Relaxed point defects in Si38C38N2BAl (Pm)

Each is one defect in a periodic cell, named by the atoms that it adds and removes. Nearby atoms may have rearranged, and its site needn't be the most stable one. Unless it was free, the lattice is the bulk crystal's, which may come from another functional.

Sc in place of one Si atom (Al2B2C76N4ScSi75, charge -1), loosely relaxed in r2SCAN:
160
Lattice="10.6193 -6.143 -0.0026 10.6193 6.143 -0.0026 -1.7734 0 12.5409" pbc="T T T"
Si 10.616 -6.137 0.023
Si 2.666 -1.536 0.021
Si 7.97 -1.532 -0.001
Si 13.279 -1.486 0.011
Si 10.646 0 0.033
Sc 2.617 1.506 0.045
Si 13.264 1.51 0.032
Si 10.609 3.077 0
Si 7.968 4.605 0
C 10.579 -3.071 1.833
C 10.574 3.076 1.84
C 7.969 -4.618 1.877
C 5.257 -3.076 1.877
C 7.972 -1.524 1.879
N 2.683 -1.438 1.866
N 13.284 -1.418 1.866
C 0.156 0.012 1.921
C 5.294 0 1.873
C 10.772 0.002 1.916
C 15.911 -0.004 1.866
N 13.284 1.417 1.869
C 7.968 1.525 1.875
C 5.237 3.06 1.88
C 7.968 4.614 1.88
N 2.656 1.389 2.129
Si 9.779 -4.612 2.497
Si 7.08 -3.072 2.506
Al 12.388 -3.074 2.545
Si 4.391 -1.509 2.495
Si 9.781 -1.53 2.497
Si 15.005 -1.511 2.495
Si 7.078 -0.001 2.504
B 12.367 -0.003 2.52
Si 17.698 -0.002 2.501
Si 9.777 1.533 2.495
Si 15.009 1.504 2.494
Si 7.071 3.068 2.505
Al 12.396 3.081 2.499
Si 9.782 4.622 2.499
B 1.76 0.058 2.589
Si 4.382 1.492 2.556
C 12.402 0 4.232
C 1.773 -0.01 4.282
C 9.738 -4.602 4.389
C 7.073 -3.072 4.39
C 4.409 -1.532 4.372
C 9.738 -1.541 4.387
C 15.028 -1.536 4.37
C 7.077 0 4.389
C 17.693 -0.001 4.387
C 4.429 1.531 4.418
C 9.736 1.54 4.382
C 15.028 1.532 4.367
C 7.074 3.071 4.387
C 12.401 3.07 4.443
C 9.736 4.604 4.388
C 12.395 -3.062 4.479
Si 7.97 -4.607 5.006
Si 5.296 -3.07 4.997
Si 10.631 -3.071 5.025
Si 2.632 -1.526 4.994
Si 7.971 -1.535 5.003
Si 13.253 -1.518 4.992
Si 0.022 -0.001 4.98
Si 5.309 -0.003 5.015
Si 10.644 0.002 4.958
Si 15.919 -0.001 5
Si 2.636 1.524 5.003
Si 7.97 1.537 5.005
Si 13.252 1.523 4.981
Si 5.305 3.072 5.01
Si 10.632 3.072 5.008
Si 7.97 4.604 5.003
C 7.963 -4.606 6.89
C 5.301 -3.072 6.886
C 10.612 -3.072 6.911
C 2.652 -1.525 6.889
C 7.963 -1.533 6.885
C 13.272 -1.517 6.887
C 0.009 0.002 6.883
C 5.309 -0.003 6.891
C 10.63 0.003 6.863
C 15.922 0.001 6.885
C 2.649 1.523 6.899
C 7.965 1.537 6.891
C 13.271 1.522 6.882
C 5.305 3.076 6.89
C 10.614 3.069 6.895
C 7.962 4.604 6.885
Si 11.503 -4.608 7.537
Si 8.846 -3.065 7.517
Si 14.148 -3.07 7.503
Si 6.194 -1.534 7.512
Si 11.502 -1.529 7.51
Si 16.813 -1.534 7.51
Si 3.539 0 7.519
Si 8.857 0.001 7.504
Si 14.154 0.001 7.522
Si 19.473 -0.005 7.5
Si 6.193 1.535 7.512
Si 11.504 1.535 7.509
Si 16.813 1.535 7.51
Si 8.85 3.073 7.519
Si 14.145 3.073 7.505
Si 11.502 4.605 7.51
C 11.499 -4.608 9.439
C 8.836 -3.057 9.387
C 14.155 -3.069 9.389
C 6.192 -1.532 9.393
C 11.498 -1.522 9.39
C 16.81 -1.534 9.391
C 3.547 -0.001 9.393
C 8.853 0.003 9.396
C 14.155 0.001 9.409
C 19.463 -0.011 9.375
C 6.192 1.535 9.396
C 11.501 1.536 9.402
C 16.81 1.534 9.395
C 8.848 3.072 9.408
C 14.147 3.072 9.405
C 11.498 4.596 9.391
Si 9.692 -4.606 10.023
Si 7.071 -3.066 10.026
Si 12.389 -3.041 10.047
Si 4.426 -1.534 10.031
Si 9.736 -1.535 10.031
Si 15.044 -1.538 10.028
Si 1.781 -0.029 10.032
Si 7.084 0.001 10.031
Si 12.381 0.004 10.034
Si 17.703 -0.003 10.032
Si 4.418 1.537 10.023
Si 9.735 1.536 10.038
Si 15.042 1.537 10.029
Si 7.074 3.073 10.024
Si 12.374 3.069 10.049
Si 9.737 4.613 10.033
C 9.514 -4.604 11.834
C 7.041 -3.053 11.902
C 12.46 -2.891 11.889
C 4.446 -1.549 11.92
C 9.739 -1.532 11.929
C 15.063 -1.527 11.918
C 1.868 -0.18 11.855
C 7.095 0.004 11.929
C 12.383 0.031 11.932
C 17.685 -0.018 11.929
C 4.42 1.538 11.914
C 9.74 1.539 11.935
C 15.041 1.537 11.915
C 7.073 3.071 11.901
C 9.744 4.612 11.932
C 12.365 3.041 11.977
Si 6.196 -4.608 12.535
Si 8.803 -3.071 12.522
Si 14.157 -3.051 12.526
Si 3.552 -0.021 12.522
Si 14.162 0 12.525
Si 6.195 1.538 12.535
Si 14.156 3.07 12.535

Sc in place of one Si atom (Al2B2C76N4ScSi75, charge +1), loosely relaxed in r2SCAN:
160
Lattice="10.6193 -6.143 -0.0026 10.6193 6.143 -0.0026 -1.7734 0 12.5409" pbc="T T T"
Si 7.965 -4.602 0.008
Si 5.311 -3.068 0.008
Si 15.934 -3.055 -0.002
Si 10.576 -3.033 0.007
Si 2.668 -1.539 0.039
Si 7.978 -1.512 0.016
Si 13.283 -1.483 0.024
Si 5.343 -0.004 0.001
Si 10.647 0.013 0.041
Sc 2.58 1.488 0.018
Si 7.973 1.544 0.002
Si 13.262 1.51 0.04
Si 10.609 3.077 0.008
Si 7.97 4.599 0.012
Si 10.608 6.131 0.048
C 10.574 -3.065 1.843
C 10.573 3.079 1.843
C 7.968 -4.613 1.883
C 5.257 -3.072 1.882
C 7.973 -1.519 1.887
N 2.679 -1.431 1.871
N 13.284 -1.417 1.868
C 0.153 0.013 1.928
C 5.298 0.004 1.88
C 10.772 0.008 1.92
C 15.911 0.001 1.869
N 13.281 1.418 1.873
C 7.969 1.53 1.88
C 5.242 3.066 1.885
C 7.968 4.619 1.885
N 2.658 1.392 2.103
Si 9.776 -4.609 2.508
Si 7.079 -3.067 2.514
Al 12.398 -3.068 2.542
Si 4.393 -1.506 2.502
Si 9.784 -1.518 2.51
Si 15.007 -1.507 2.499
Si 7.081 0.008 2.515
B 12.367 0.009 2.526
Si 17.697 0.002 2.509
Si 9.777 1.538 2.502
Si 15.008 1.507 2.499
Si 7.072 3.072 2.513
Al 12.394 3.079 2.505
Si 9.78 4.621 2.508
B 1.768 0.053 2.584
Si 4.385 1.499 2.552
C 12.399 0.005 4.232
C 1.772 -0.007 4.277
C 9.735 -4.599 4.394
C 7.071 -3.067 4.394
C 4.405 -1.528 4.375
C 9.735 -1.537 4.394
C 15.024 -1.53 4.372
C 7.076 0.004 4.395
C 17.691 0.003 4.391
C 4.423 1.534 4.415
C 9.733 1.544 4.386
C 15.025 1.537 4.37
C 7.071 3.074 4.392
C 12.396 3.073 4.446
C 9.734 4.608 4.393
C 12.391 -3.06 4.477
Si 7.964 -4.604 5.011
Si 5.292 -3.068 5.001
Si 10.627 -3.07 5.029
Si 2.628 -1.527 4.996
Si 7.966 -1.532 5.011
Si 13.248 -1.515 4.992
Si 0.019 0 4.983
Si 5.303 -0.001 5.017
Si 10.639 0.005 4.965
Si 15.915 0.003 5.003
Si 2.63 1.523 5.002
Si 7.966 1.54 5.012
Si 13.248 1.525 4.984
Si 5.298 3.075 5.01
Si 10.627 3.072 5.013
Si 7.964 4.607 5.008
C 7.959 -4.603 6.894
C 5.296 -3.067 6.888
C 10.609 -3.068 6.916
C 2.648 -1.52 6.89
C 7.959 -1.526 6.891
C 13.268 -1.513 6.886
C 0.006 0.004 6.885
C 5.306 0.002 6.892
C 10.627 0.007 6.867
C 15.919 0.005 6.886
C 2.645 1.527 6.9
C 7.96 1.541 6.894
C 13.266 1.526 6.882
C 5.299 3.079 6.89
C 10.608 3.072 6.898
C 7.958 4.606 6.889
Si 11.496 -4.609 7.536
Si 8.839 -3.063 7.515
Si 14.141 -3.066 7.504
Si 6.187 -1.533 7.514
Si 11.497 -1.525 7.513
Si 16.805 -1.531 7.51
Si 3.533 -0.001 7.519
Si 8.852 0.006 7.509
Si 14.149 0.005 7.522
Si 19.466 -0.005 7.496
Si 6.187 1.539 7.516
Si 11.499 1.538 7.513
Si 16.805 1.538 7.509
Si 8.844 3.073 7.523
Si 14.139 3.073 7.505
Si 11.495 4.603 7.51
C 14.149 -3.067 9.392
C 8.829 -3.045 9.388
C 6.187 -1.522 9.395
C 11.494 -1.519 9.393
C 16.805 -1.533 9.391
C 3.545 0.006 9.394
C 8.849 0.009 9.4
C 14.152 0.004 9.409
C 19.455 -0.015 9.376
C 6.187 1.539 9.398
C 11.496 1.539 9.404
C 16.805 1.538 9.395
C 8.841 3.074 9.41
C 14.141 3.077 9.406
C 11.493 4.597 9.392
C 11.494 -4.605 9.453
Si 9.668 -4.606 10.006
Si 7.057 -3.064 10.022
Si 4.418 -1.536 10.032
Si 9.731 -1.523 10.033
Si 15.035 -1.534 10.03
Si 1.778 -0.041 10.032
Si 7.08 0.008 10.036
Si 12.378 0.009 10.035
Si 17.688 -0.002 10.028
Si 4.416 1.542 10.03
Si 9.731 1.54 10.04
Si 15.033 1.539 10.028
Si 7.066 3.074 10.027
Si 12.368 3.067 10.049
Si 9.73 4.606 10.033
Si 12.383 -3.031 10.053
C 9.437 -4.593 11.821
C 7.029 -3.052 11.898
C 12.454 -2.906 11.903
C 4.444 -1.549 11.918
C 9.74 -1.523 11.931
C 15.058 -1.524 11.917
C 1.888 -0.188 11.86
C 7.097 0.01 11.932
C 12.384 0.032 11.932
C 17.676 -0.009 11.923
C 4.425 1.544 11.919
C 9.741 1.543 11.936
C 15.037 1.541 11.915
C 7.073 3.076 11.904
C 9.744 4.616 11.933
C 12.365 3.042 11.976
Si 14.163 0.003 12.534

Sc in place of one Si atom (Al2B2C76N4ScSi75, atomic moments summing to 0.7 μB), loosely relaxed in r2SCAN:
160
Lattice="10.6193 -6.143 -0.0026 10.6193 6.143 -0.0026 -1.7734 0 12.5409" pbc="T T T"
Si 10.571 -3.028 0.005
Si 2.676 -1.551 0.032
Si 7.98 -1.522 0.004
Si 13.285 -1.489 0.019
Si 10.65 0.007 0.034
Sc 2.569 1.482 0.011
Si 13.269 1.504 0.031
Si 18.583 1.534 -0.004
Si 10.613 3.069 0.002
Si 7.973 4.594 0.003
Si 10.608 6.111 0.047
C 10.583 -3.069 1.84
C 10.58 3.075 1.839
C 7.975 -4.619 1.875
C 5.265 -3.079 1.874
N 2.697 -1.457 1.856
C 7.978 -1.524 1.878
N 13.289 -1.419 1.865
C 0.162 0.015 1.928
C 5.299 -0.001 1.872
C 10.778 0.003 1.915
C 15.917 -0.005 1.863
N 13.289 1.413 1.866
C 7.973 1.525 1.873
C 5.244 3.06 1.879
C 7.975 4.614 1.879
N 2.658 1.39 2.094
Si 9.777 -4.609 2.505
Si 7.083 -3.073 2.505
Al 12.4 -3.068 2.542
Si 4.398 -1.516 2.493
Si 9.785 -1.522 2.503
Si 15.012 -1.512 2.496
Si 7.083 0.002 2.507
B 12.373 0 2.52
Si 17.702 -0.004 2.502
Si 4.385 1.492 2.548
Si 9.781 1.533 2.497
Si 15.015 1.501 2.493
Si 7.076 3.067 2.507
Al 12.403 3.074 2.499
Si 9.786 4.615 2.506
B 1.752 0.078 2.591
C 12.406 0 4.229
C 1.776 -0.005 4.277
C 9.741 -4.601 4.391
C 7.076 -3.071 4.387
C 4.412 -1.532 4.368
C 9.743 -1.541 4.388
C 15.031 -1.536 4.368
C 7.081 0 4.388
C 17.697 -0.001 4.385
C 4.427 1.53 4.411
C 9.74 1.541 4.382
C 15.032 1.531 4.363
C 7.077 3.07 4.387
C 12.404 3.07 4.441
C 9.741 4.605 4.391
C 12.399 -3.063 4.474
Si 7.971 -4.606 5.004
Si 5.299 -3.071 4.992
Si 10.636 -3.07 5.024
Si 2.636 -1.526 4.988
Si 7.974 -1.535 5.001
Si 13.257 -1.517 4.989
Si 0.026 0 4.98
Si 5.311 -0.004 5.01
Si 10.649 0.002 4.957
Si 15.923 -0.001 4.997
Si 2.638 1.525 5.003
Si 7.974 1.537 5.004
Si 13.257 1.523 4.978
Si 5.306 3.072 5.005
Si 10.638 3.07 5.007
Si 7.972 4.604 5.002
C 7.965 -4.607 6.888
C 5.303 -3.072 6.881
C 10.616 -3.073 6.912
C 2.655 -1.524 6.884
C 7.965 -1.532 6.883
C 13.275 -1.518 6.884
C 0.012 0 6.884
C 5.311 -0.003 6.887
C 10.634 0.002 6.862
C 15.926 -0.001 6.881
C 2.651 1.522 6.902
C 7.967 1.536 6.889
C 13.274 1.521 6.878
C 5.306 3.073 6.887
C 10.617 3.069 6.895
C 7.964 4.602 6.885
Si 11.504 -4.61 7.53
Si 8.847 -3.065 7.505
Si 14.15 -3.069 7.5
Si 6.195 -1.534 7.504
Si 11.507 -1.529 7.506
Si 16.813 -1.536 7.504
Si 3.542 -0.002 7.514
Si 8.861 0.002 7.499
Si 14.157 0.001 7.516
Si 19.474 -0.007 7.489
Si 6.196 1.534 7.508
Si 11.508 1.534 7.505
Si 16.813 1.534 7.501
Si 8.854 3.07 7.516
Si 14.147 3.071 7.498
Si 11.507 4.602 7.505
C 14.155 -3.073 9.389
C 8.833 -3.05 9.382
C 6.193 -1.528 9.387
C 11.501 -1.525 9.39
C 16.81 -1.54 9.387
C 3.55 -0.001 9.391
C 8.856 0.004 9.393
C 14.158 -0.002 9.404
C 19.46 -0.021 9.373
C 6.194 1.534 9.392
C 11.504 1.533 9.398
C 16.811 1.532 9.388
C 8.849 3.069 9.405
C 14.149 3.07 9.4
C 11.501 4.594 9.391
C 11.501 -4.611 9.452
Si 9.68 -4.607 9.98
Si 7.063 -3.067 10.01
Si 12.393 -3.037 10.048
Si 4.427 -1.539 10.024
Si 9.739 -1.528 10.024
Si 15.044 -1.539 10.023
Si 1.789 -0.04 10.028
Si 7.088 0.003 10.027
Si 12.386 0.004 10.029
Si 17.694 -0.007 10.018
Si 4.424 1.536 10.022
Si 9.74 1.535 10.033
Si 15.041 1.535 10.021
Si 7.076 3.07 10.02
Si 12.378 3.063 10.042
Si 9.74 4.603 10.028
C 9.416 -4.6 11.806
C 7.039 -3.062 11.889
C 12.453 -2.919 11.903
C 4.452 -1.556 11.913
C 9.746 -1.528 11.925
C 15.065 -1.529 11.913
C 1.883 -0.182 11.862
C 7.101 0.004 11.925
C 12.388 0.023 11.928
C 17.686 -0.011 11.917
C 4.428 1.538 11.913
C 9.747 1.538 11.931
C 15.042 1.533 11.909
C 7.079 3.07 11.899
C 9.752 4.61 11.93
C 12.373 3.036 11.968
Si 14.163 -3.06 12.531
Si 3.571 -0.015 12.531
Si 14.166 -0.004 12.525
Si 6.202 1.537 12.535
Si 14.161 3.066 12.536
